Relaxed structures from a DFT study of CF2 adsorbed on hydroxylated monoclinic HfO2(001), with 7.6 bridging OH per nm²

They can include metastable forms and reference structures, such as a clean host or a free molecule. Learned potentials proposed many of the starting structures, and made any amorphous part.

A slab (CF2H16Hf32O72), relaxed in r2SCAN+rVV10 with the first 36 atoms held:
123
Lattice="10.179 0 0 0 10.3684 0 0 0 28" pbc="T T F"
H 3.292 1.962 5
H 8.381 1.962 5.001
H 3.289 7.146 5
H 8.379 7.145 5
O 3.831 1.323 5.473
O 8.92 1.323 5.473
O 3.829 6.508 5.472
O 8.919 6.507 5.472
H 0.565 0.193 5.641
H 5.654 0.192 5.641
H 0.564 5.377 5.64
H 5.653 5.374 5.643
O 4.339 3.885 5.775
O 9.429 3.885 5.775
O 4.34 9.069 5.774
O 9.429 9.069 5.774
O 1.188 0.791 6.1
O 6.277 0.791 6.099
O 1.187 5.975 6.099
O 6.276 5.973 6.1
Hf 2.993 4.966 6.691
Hf 8.083 4.966 6.691
Hf 2.994 10.15 6.691
Hf 8.083 10.15 6.691
Hf 5.069 2.405 6.925
Hf 10.159 2.406 6.925
Hf 5.069 7.59 6.924
Hf 10.158 7.59 6.924
O 1.733 3.438 7.218
O 6.823 3.437 7.218
O 1.733 8.621 7.218
O 6.823 8.621 7.218
O 3.591 1.225 8.029
O 8.681 1.225 8.029
O 3.591 6.409 8.028
O 8.681 6.409 8.028
O 4.033 3.89 8.312
O 9.127 3.888 8.311
O 4.034 9.069 8.306
O 9.124 9.07 8.309
O 0.815 1.641 8.831
O 5.903 1.649 8.836
O 0.819 6.822 8.834
O 5.898 6.834 8.844
Hf 2.46 2.776 9.202
Hf 7.552 2.776 9.201
Hf 2.467 7.951 9.202
Hf 7.554 7.952 9.199
Hf 4.702 0.214 9.648
Hf 9.784 0.218 9.65
Hf 4.696 5.401 9.663
Hf 9.797 5.399 9.66
O 6.391 4.274 9.933
O 1.291 9.432 9.943
O 6.394 9.445 9.935
O 1.301 4.26 9.96
O 3.128 1.324 10.585
O 8.216 1.325 10.593
O 3.119 6.511 10.629
O 8.222 6.511 10.601
O 3.621 3.842 10.87
O 8.712 3.839 10.868
O 3.624 9.012 10.861
O 8.712 9.018 10.876
O 0.366 0.907 11.515
O 5.441 0.882 11.529
O 0.369 6.094 11.542
O 5.437 6.072 11.554
Hf 7.147 4.945 11.817
Hf 2.066 4.951 11.847
Hf 2.062 10.143 11.79
Hf 7.135 10.122 11.815
Hf 4.295 2.409 12.261
Hf 9.373 2.392 12.262
Hf 4.277 7.58 12.293
Hf 9.359 7.573 12.27
O 0.863 3.504 12.614
O 5.981 3.471 12.579
O 0.839 8.713 12.644
O 5.944 8.676 12.615
O 2.717 1.288 13.143
O 7.796 1.267 13.158
O 7.798 6.458 13.175
O 2.683 6.471 13.272
O 3.202 3.942 13.43
O 8.273 3.94 13.428
O 8.251 9.116 13.438
O 3.159 9.154 13.388
O 10.078 1.735 14.232
O 5.002 1.764 14.248
O 10.105 6.916 14.273
O 4.979 6.976 14.289
Hf 1.683 2.723 14.498
Hf 6.785 2.735 14.518
Hf 1.638 8 14.493
Hf 6.762 7.951 14.563
Hf 3.753 0.22 14.758
Hf 8.832 0.202 14.784
Hf 3.831 5.38 14.846
Hf 8.827 5.384 14.795
O 5.655 4.428 15.204
O 0.445 4.331 15.341
O 0.475 9.596 15.327
O 5.592 9.614 15.313
O 2.311 1.192 15.666
O 7.49 1.282 15.712
H 6.226 5.01 15.748
O 7.493 6.479 15.719
H 1.126 10.266 15.667
O 2.967 3.711 15.846
H 1.045 4.924 15.825
O 2.96 8.967 15.833
H 6.208 10.232 15.759
O 2.227 6.47 15.922
O 7.994 3.832 15.987
O 8.017 9.026 15.996
H 8.528 3.204 16.48
H 8.521 8.391 16.509
H 3.244 8.56 16.661
H 2.92 3.615 16.8
C 3.198 6.124 16.871
F 3.588 7.245 17.611
F 2.563 5.367 17.84

A slab (CF2H16Hf32O72), relaxed in r2SCAN+rVV10 with the first 36 atoms held:
123
Lattice="10.179 0 0 0 10.3684 0 0 0 28" pbc="T T F"
H 3.292 1.962 5
H 8.381 1.962 5.001
H 3.289 7.146 5
H 8.379 7.145 5
O 3.831 1.323 5.473
O 8.92 1.323 5.473
O 3.829 6.508 5.472
O 8.919 6.507 5.472
H 0.565 0.193 5.641
H 5.654 0.192 5.641
H 0.564 5.377 5.64
H 5.653 5.374 5.643
O 4.339 3.885 5.775
O 9.429 3.885 5.775
O 4.34 9.069 5.774
O 9.429 9.069 5.774
O 1.188 0.791 6.1
O 6.277 0.791 6.099
O 1.187 5.975 6.099
O 6.276 5.973 6.1
Hf 2.993 4.966 6.691
Hf 8.083 4.966 6.691
Hf 2.994 10.15 6.691
Hf 8.083 10.15 6.691
Hf 5.069 2.405 6.925
Hf 10.159 2.406 6.925
Hf 5.069 7.59 6.924
Hf 10.158 7.59 6.924
O 1.733 3.438 7.218
O 6.823 3.437 7.218
O 1.733 8.621 7.218
O 6.823 8.621 7.218
O 3.591 1.225 8.029
O 8.681 1.225 8.029
O 3.591 6.409 8.028
O 8.681 6.409 8.028
O 4.036 3.89 8.314
O 9.125 3.888 8.315
O 4.035 9.067 8.301
O 9.125 9.069 8.302
O 0.815 1.649 8.825
O 5.902 1.65 8.836
O 0.819 6.824 8.837
O 5.897 6.832 8.848
Hf 2.461 2.779 9.2
Hf 7.548 2.78 9.207
Hf 2.469 7.948 9.2
Hf 7.554 7.954 9.195
Hf 4.702 0.208 9.638
Hf 9.78 0.224 9.644
Hf 4.71 5.394 9.678
Hf 9.795 5.398 9.657
O 1.295 9.443 9.916
O 6.389 9.444 9.928
O 1.305 4.268 9.958
O 6.398 4.27 9.953
O 3.138 1.326 10.572
O 8.209 1.329 10.598
O 8.222 6.508 10.598
O 3.111 6.507 10.66
O 3.622 3.841 10.871
O 8.723 3.845 10.885
O 3.616 9.005 10.852
O 8.7 9.024 10.852
O 0.371 0.92 11.491
O 5.446 0.879 11.523
O 0.367 6.09 11.542
O 5.435 6.052 11.568
Hf 2.046 4.946 11.849
Hf 7.137 10.121 11.806
Hf 2.062 10.152 11.759
Hf 7.182 4.955 11.861
Hf 4.333 2.409 12.239
Hf 9.373 2.399 12.274
Hf 4.253 7.549 12.3
Hf 9.336 7.569 12.254
O 0.913 3.442 12.585
O 6.013 3.474 12.598
O 5.906 8.665 12.591
O 0.805 8.763 12.601
O 2.761 1.271 13.119
O 7.806 1.277 13.163
O 7.783 6.492 13.171
O 3.236 3.935 13.41
O 2.624 6.438 13.378
O 3.15 9.126 13.382
O 8.221 9.137 13.401
O 8.324 3.96 13.483
O 10.116 1.666 14.221
O 5.019 1.775 14.242
O 10.049 6.997 14.201
O 4.935 6.903 14.251
Hf 1.563 8.06 14.447
Hf 1.712 2.66 14.465
Hf 6.837 2.73 14.523
Hf 6.727 7.902 14.512
Hf 3.818 0.187 14.703
Hf 8.822 0.164 14.787
Hf 3.864 5.247 14.816
Hf 8.892 5.449 14.98
O 0.64 4.339 15.113
O 5.638 4.405 15.254
O 5.621 9.601 15.273
O 0.491 9.636 15.376
H 6.292 5.187 15.512
O 7.205 6.331 15.648
H 1.151 10.337 15.63
H 6.26 10.265 15.642
O 2.403 1.152 15.67
O 7.421 1.177 15.699
O 3.02 8.926 15.838
O 2.978 3.663 15.922
O 8.097 3.713 15.935
O 8.079 8.866 15.905
H 0.88 4.575 16.019
C 2.023 6.88 16.446
H 8.541 8.289 16.521
H 3.379 3.081 16.569
O 3.018 6.148 16.554
F 9.638 5.898 16.751
H 2.78 9.086 16.754
H 8.005 3.635 16.886
F 1.61 7.326 17.648

A slab (CF2H16Hf32O72), relaxed in r2SCAN+rVV10 with the first 36 atoms held:
123
Lattice="10.179 0 0 0 10.3684 0 0 0 28" pbc="T T F"
H 3.292 1.962 5
H 8.381 1.962 5.001
H 3.289 7.146 5
H 8.379 7.145 5
O 3.831 1.323 5.473
O 8.92 1.323 5.473
O 3.829 6.508 5.472
O 8.919 6.507 5.472
H 0.565 0.193 5.641
H 5.654 0.192 5.641
H 0.564 5.377 5.64
H 5.653 5.374 5.643
O 4.339 3.885 5.775
O 9.429 3.885 5.775
O 4.34 9.069 5.774
O 9.429 9.069 5.774
O 1.188 0.791 6.1
O 6.277 0.791 6.099
O 1.187 5.975 6.099
O 6.276 5.973 6.1
Hf 2.993 4.966 6.691
Hf 8.083 4.966 6.691
Hf 2.994 10.15 6.691
Hf 8.083 10.15 6.691
Hf 5.069 2.405 6.925
Hf 10.159 2.406 6.925
Hf 5.069 7.59 6.924
Hf 10.158 7.59 6.924
O 1.733 3.438 7.218
O 6.823 3.437 7.218
O 1.733 8.621 7.218
O 6.823 8.621 7.218
O 3.591 1.225 8.029
O 8.681 1.225 8.029
O 3.591 6.409 8.028
O 8.681 6.409 8.028
O 4.038 3.888 8.311
O 9.123 3.89 8.312
O 4.034 9.07 8.309
O 9.123 9.069 8.306
O 0.813 1.649 8.837
O 5.904 1.641 8.831
O 0.808 6.833 8.844
O 5.908 6.823 8.834
Hf 2.463 2.776 9.201
Hf 7.549 2.776 9.201
Hf 2.464 7.952 9.199
Hf 7.556 7.951 9.203
Hf 4.694 0.218 9.65
Hf 9.792 0.214 9.648
Hf 4.708 5.399 9.66
Hf 9.786 5.401 9.663
O 1.302 4.274 9.934
O 1.304 9.445 9.935
O 6.38 9.432 9.943
O 6.39 4.259 9.96
O 3.127 1.325 10.593
O 8.217 1.324 10.585
O 3.133 6.51 10.601
O 8.209 6.51 10.629
O 3.622 3.838 10.868
O 8.711 3.842 10.87
O 3.622 9.018 10.876
O 8.713 9.011 10.861
O 0.351 0.882 11.529
O 5.455 0.906 11.515
O 5.458 6.094 11.542
O 0.348 6.072 11.555
Hf 2.057 4.944 11.818
Hf 7.156 4.951 11.847
Hf 2.046 10.122 11.815
Hf 7.152 10.143 11.79
Hf 4.283 2.392 12.262
Hf 9.385 2.409 12.26
Hf 4.269 7.572 12.27
Hf 9.367 7.579 12.293
O 0.891 3.472 12.579
O 5.952 3.504 12.614
O 0.854 8.675 12.615
O 5.929 8.712 12.643
O 7.807 1.287 13.143
O 2.706 1.266 13.158
O 2.708 6.458 13.175
O 7.773 6.471 13.271
O 3.183 3.939 13.428
O 8.292 3.941 13.431
O 3.161 9.116 13.438
O 8.249 9.154 13.388
O 4.989 1.735 14.231
O 10.092 1.763 14.248
O 5.015 6.915 14.272
O 10.069 6.974 14.29
Hf 1.695 2.734 14.518
Hf 6.772 2.723 14.498
Hf 6.728 7.999 14.492
Hf 1.673 7.95 14.563
Hf 3.743 0.202 14.784
Hf 8.843 0.219 14.758
Hf 3.737 5.384 14.795
Hf 8.92 5.38 14.847
O 0.564 4.425 15.208
O 5.533 4.329 15.342
O 0.502 9.613 15.313
O 5.565 9.596 15.326
O 7.4 1.19 15.666
O 2.401 1.282 15.712
O 2.406 6.481 15.72
H 6.216 10.266 15.665
O 8.054 3.71 15.847
H 6.133 4.922 15.826
H 1.133 5.002 15.757
O 8.05 8.966 15.831
H 1.119 10.23 15.76
O 7.316 6.469 15.921
O 2.904 3.832 15.988
O 2.928 9.026 15.996
H 3.437 3.204 16.481
H 3.43 8.391 16.51
H 8.326 8.564 16.664
H 8.006 3.616 16.801
C 8.286 6.125 16.871
F 8.672 7.246 17.613
F 7.649 5.367 17.838

A slab (CF2H16Hf32O72), relaxed in r2SCAN+rVV10 with the first 36 atoms held:
123
Lattice="10.179 0 0 0 10.3684 0 0 0 28" pbc="T T F"
H 3.292 1.962 5
H 8.381 1.962 5.001
H 3.289 7.146 5
H 8.379 7.145 5
O 3.831 1.323 5.473
O 8.92 1.323 5.473
O 3.829 6.508 5.472
O 8.919 6.507 5.472
H 0.565 0.193 5.641
H 5.654 0.192 5.641
H 0.564 5.377 5.64
H 5.653 5.374 5.643
O 4.339 3.885 5.775
O 9.429 3.885 5.775
O 4.34 9.069 5.774
O 9.429 9.069 5.774
O 1.188 0.791 6.1
O 6.277 0.791 6.099
O 1.187 5.975 6.099
O 6.276 5.973 6.1
Hf 2.993 4.966 6.691
Hf 8.083 4.966 6.691
Hf 2.994 10.15 6.691
Hf 8.083 10.15 6.691
Hf 5.069 2.405 6.925
Hf 10.159 2.406 6.925
Hf 5.069 7.59 6.924
Hf 10.158 7.59 6.924
O 1.733 3.438 7.218
O 6.823 3.437 7.218
O 1.733 8.621 7.218
O 6.823 8.621 7.218
O 3.591 1.225 8.029
O 8.681 1.225 8.029
O 3.591 6.409 8.028
O 8.681 6.409 8.028
O 4.037 3.888 8.314
O 9.122 3.882 8.313
O 4.03 9.07 8.314
O 9.126 9.072 8.307
O 0.822 1.636 8.829
O 5.901 1.646 8.836
O 0.822 6.819 8.816
O 5.904 6.829 8.839
Hf 2.466 2.771 9.203
Hf 7.546 2.776 9.206
Hf 2.458 7.954 9.202
Hf 7.554 7.958 9.199
Hf 9.792 5.401 9.644
Hf 4.694 0.214 9.652
Hf 9.787 0.222 9.655
Hf 4.709 5.4 9.665
O 1.298 4.254 9.943
O 6.384 9.442 9.937
O 6.394 4.264 9.958
O 1.282 9.425 9.965
O 3.133 1.326 10.597
O 8.22 1.335 10.597
O 3.129 6.517 10.615
O 8.22 6.51 10.6
O 3.625 3.839 10.877
O 8.718 3.857 10.89
O 3.609 9.028 10.883
O 8.709 9.027 10.858
O 0.366 0.921 11.528
O 5.46 0.897 11.523
O 0.393 6.115 11.477
O 5.439 6.075 11.555
Hf 2.055 4.958 11.813
Hf 2.045 10.127 11.83
Hf 7.148 10.126 11.805
Hf 7.159 4.961 11.851
Hf 4.311 2.387 12.258
Hf 9.381 2.424 12.274
Hf 4.252 7.579 12.287
Hf 9.371 7.558 12.25
O 0.884 3.516 12.622
O 5.975 3.497 12.622
O 5.926 8.691 12.605
O 0.832 8.72 12.673
O 2.732 1.269 13.165
O 7.802 1.295 13.161
O 2.68 6.434 13.242
O 7.796 6.494 13.184
O 3.214 3.917 13.421
O 8.252 9.137 13.407
O 8.289 3.982 13.487
O 3.167 9.116 13.458
O 10.12 6.836 14.116
O 10.088 1.776 14.234
O 4.976 6.927 14.232
O 5.016 1.757 14.269
Hf 1.689 2.737 14.513
Hf 6.808 2.757 14.543
Hf 6.744 7.936 14.503
Hf 1.556 7.979 14.587
Hf 8.842 0.217 14.743
Hf 3.852 5.306 14.725
Hf 3.771 0.19 14.779
Hf 8.839 5.449 14.937
O 0.532 9.755 15.211
O 0.496 4.287 15.326
O 5.616 4.414 15.28
O 5.601 9.607 15.322
H 1.173 0.048 15.57
H 6.245 5.135 15.612
O 2.416 1.285 15.72
O 7.5 1.261 15.722
O 7.26 6.391 15.674
H 6.242 10.266 15.672
F 2.591 6.427 15.8
O 8.118 8.92 15.858
O 2.939 8.967 15.941
O 8.002 3.82 16.04
O 2.938 3.872 15.989
H 0.976 4.66 16.077
H 3.428 3.231 16.51
H 8.531 3.176 16.516
C 0.429 7.35 16.616
O 9.807 6.438 16.772
H 8.128 8.688 16.789
H 2.703 8.992 16.872
F 0.734 7.979 17.808

A slab (CF2H16Hf32O72), relaxed in r2SCAN+rVV10 with the first 36 atoms held:
123
Lattice="10.179 0 0 0 10.3684 0 0 0 28" pbc="T T F"
H 3.292 1.962 5
H 8.381 1.962 5.001
H 3.289 7.146 5
H 8.379 7.145 5
O 3.831 1.323 5.473
O 8.92 1.323 5.473
O 3.829 6.508 5.472
O 8.919 6.507 5.472
H 0.565 0.193 5.641
H 5.654 0.192 5.641
H 0.564 5.377 5.64
H 5.653 5.374 5.643
O 4.339 3.885 5.775
O 9.429 3.885 5.775
O 4.34 9.069 5.774
O 9.429 9.069 5.774
O 1.188 0.791 6.1
O 6.277 0.791 6.099
O 1.187 5.975 6.099
O 6.276 5.973 6.1
Hf 2.993 4.966 6.691
Hf 8.083 4.966 6.691
Hf 2.994 10.15 6.691
Hf 8.083 10.15 6.691
Hf 5.069 2.405 6.925
Hf 10.159 2.406 6.925
Hf 5.069 7.59 6.924
Hf 10.158 7.59 6.924
O 1.733 3.438 7.218
O 6.823 3.437 7.218
O 1.733 8.621 7.218
O 6.823 8.621 7.218
O 3.591 1.225 8.029
O 8.681 1.225 8.029
O 3.591 6.409 8.028
O 8.681 6.409 8.028
O 4.034 3.885 8.307
O 9.124 3.886 8.31
O 4.033 9.075 8.312
O 9.127 9.072 8.31
O 0.819 1.638 8.834
O 5.898 1.649 8.844
O 0.815 6.825 8.831
O 5.902 6.834 8.836
Hf 2.467 2.768 9.203
Hf 7.554 2.768 9.199
Hf 2.459 7.96 9.201
Hf 7.552 7.96 9.201
Hf 4.702 5.398 9.648
Hf 9.784 5.402 9.65
Hf 4.696 0.217 9.664
Hf 9.797 0.215 9.66
O 1.29 4.248 9.943
O 6.394 4.261 9.934
O 6.391 9.458 9.933
O 1.3 9.443 9.961
O 3.119 1.327 10.63
O 8.222 1.326 10.601
O 3.128 6.508 10.585
O 8.216 6.509 10.593
O 3.623 3.827 10.861
O 8.711 3.833 10.876
O 3.621 9.026 10.87
O 8.712 9.023 10.868
O 0.369 0.91 11.542
O 0.366 6.091 11.515
O 5.44 6.066 11.529
O 5.437 0.887 11.555
Hf 7.135 4.938 11.815
Hf 2.062 4.959 11.79
Hf 2.066 10.135 11.847
Hf 7.147 10.129 11.817
Hf 4.277 2.395 12.293
Hf 9.358 2.389 12.27
Hf 4.295 7.593 12.261
Hf 9.373 7.576 12.262
O 0.839 3.529 12.644
O 5.944 3.49 12.614
O 0.863 8.689 12.615
O 5.982 8.655 12.578
O 2.717 6.472 13.144
O 7.798 1.274 13.175
O 7.796 6.451 13.158
O 2.683 1.286 13.272
O 8.251 3.932 13.438
O 3.159 3.97 13.389
O 3.202 9.126 13.43
O 8.273 9.124 13.428
O 5.002 6.949 14.248
O 10.078 6.919 14.232
O 10.104 1.731 14.272
O 4.979 1.791 14.289
Hf 1.637 2.815 14.493
Hf 1.683 7.907 14.499
Hf 6.784 7.919 14.517
Hf 6.762 2.766 14.562
Hf 3.83 0.196 14.846
Hf 8.827 0.199 14.795
Hf 3.753 5.403 14.758
Hf 8.832 5.386 14.784
O 5.655 9.613 15.203
O 0.474 4.412 15.328
O 5.593 4.431 15.31
O 0.445 9.514 15.344
O 7.493 1.294 15.72
H 1.126 5.081 15.667
O 2.311 6.375 15.667
O 7.489 6.465 15.712
H 6.226 10.195 15.747
O 2.962 3.78 15.831
H 6.21 5.051 15.754
O 2.967 8.894 15.846
H 1.044 10.108 15.827
O 2.223 1.285 15.921
O 8.017 3.841 15.995
O 7.994 9.015 15.987
H 8.523 3.207 16.509
H 8.525 8.388 16.481
H 3.232 3.382 16.668
H 2.917 8.805 16.801
C 3.192 0.94 16.871
F 3.576 2.06 17.617
F 2.554 0.178 17.837

A slab (H16Hf32O72), relaxed in r2SCAN+rVV10 with the first 36 atoms held:
120
Lattice="10.179 0 0 0 10.3684 0 0 0 28" pbc="T T F"
H 3.292 1.962 5
H 8.381 1.962 5.001
H 3.289 7.146 5
H 8.379 7.145 5
O 3.831 1.323 5.473
O 8.92 1.323 5.473
O 3.829 6.508 5.472
O 8.919 6.507 5.472
H 0.565 0.193 5.641
H 5.654 0.192 5.641
H 0.564 5.377 5.64
H 5.653 5.374 5.643
O 4.339 3.885 5.775
O 9.429 3.885 5.775
O 4.34 9.069 5.774
O 9.429 9.069 5.774
O 1.188 0.791 6.1
O 6.277 0.791 6.099
O 1.187 5.975 6.099
O 6.276 5.973 6.1
Hf 2.993 4.966 6.691
Hf 8.083 4.966 6.691
Hf 2.994 10.15 6.691
Hf 8.083 10.15 6.691
Hf 5.069 2.405 6.925
Hf 10.159 2.406 6.925
Hf 5.069 7.59 6.924
Hf 10.158 7.59 6.924
O 1.733 3.438 7.218
O 6.823 3.437 7.218
O 1.733 8.621 7.218
O 6.823 8.621 7.218
O 3.591 1.225 8.029
O 8.681 1.225 8.029
O 3.591 6.409 8.028
O 8.681 6.409 8.028
O 4.032 3.883 8.345
O 9.116 3.869 8.303
O 4.03 9.069 8.318
O 9.123 9.068 8.307
O 0.834 1.622 8.824
O 5.922 1.616 8.797
O 0.847 6.795 8.772
O 5.921 6.782 8.821
Hf 2.462 2.767 9.225
Hf 7.533 2.781 9.207
Hf 2.462 7.941 9.197
Hf 7.54 7.957 9.19
Hf 9.818 5.387 9.615
Hf 4.691 0.235 9.653
Hf 9.791 0.224 9.654
Hf 4.698 5.406 9.701
O 1.304 4.226 9.979
O 1.265 9.389 9.981
O 6.345 9.411 9.974
O 6.324 4.173 10.084
O 3.144 1.333 10.606
O 8.231 1.35 10.588
O 3.125 6.526 10.636
O 8.241 6.486 10.554
O 8.681 9.036 10.838
O 8.716 3.878 10.858
O 3.617 9.04 10.893
O 3.61 3.876 10.979
O 0.448 6.156 11.378
O 0.372 0.912 11.527
O 5.543 1.039 11.459
O 5.463 6.167 11.518
Hf 2.021 10.09 11.833
Hf 7.145 10.147 11.811
Hf 2.037 4.97 11.887
Hf 7.171 4.993 11.896
Hf 9.334 2.446 12.247
Hf 9.337 7.519 12.164
Hf 4.336 2.396 12.319
Hf 4.26 7.606 12.306
O 0.854 3.521 12.656
O 0.795 8.69 12.713
O 5.864 8.835 12.716
O 5.714 3.877 12.952
O 7.686 6.635 13.033
O 2.795 1.21 13.143
O 7.83 1.257 13.165
O 2.763 6.418 13.32
O 8.228 3.887 13.385
O 8.284 9.128 13.389
O 3.138 9.09 13.453
O 3.162 3.792 13.598
O 10.156 6.562 13.842
O 5.144 1.65 14.19
O 10.116 1.702 14.212
O 5.165 6.877 14.219
Hf 1.694 2.555 14.449
Hf 4.477 5.044 14.527
Hf 1.531 7.838 14.536
Hf 6.875 7.935 14.453
Hf 6.946 2.826 14.653
Hf 3.887 0.117 14.76
Hf 8.867 0.189 14.754
O 0.531 9.624 15.28
Hf 9.637 5.544 15.433
O 5.677 9.539 15.406
O 1.05 4.143 15.618
O 5.848 4.208 15.602
O 2.594 1.273 15.714
O 7.686 6.356 15.732
H 1.19 10.197 15.712
O 7.62 1.282 15.78
O 2.996 8.712 15.84
H 6.29 10.16 15.849
H 1.866 4.657 15.939
H 7.085 5.594 15.886
O 8.163 8.896 15.906
O 8.505 3.809 15.996
O 3.26 5.286 16.112
O 0.655 6.857 16.191
H 8.769 8.37 16.437
H 8.814 3.131 16.602
H 2.944 8.553 16.786
H 3.576 5.22 17.016
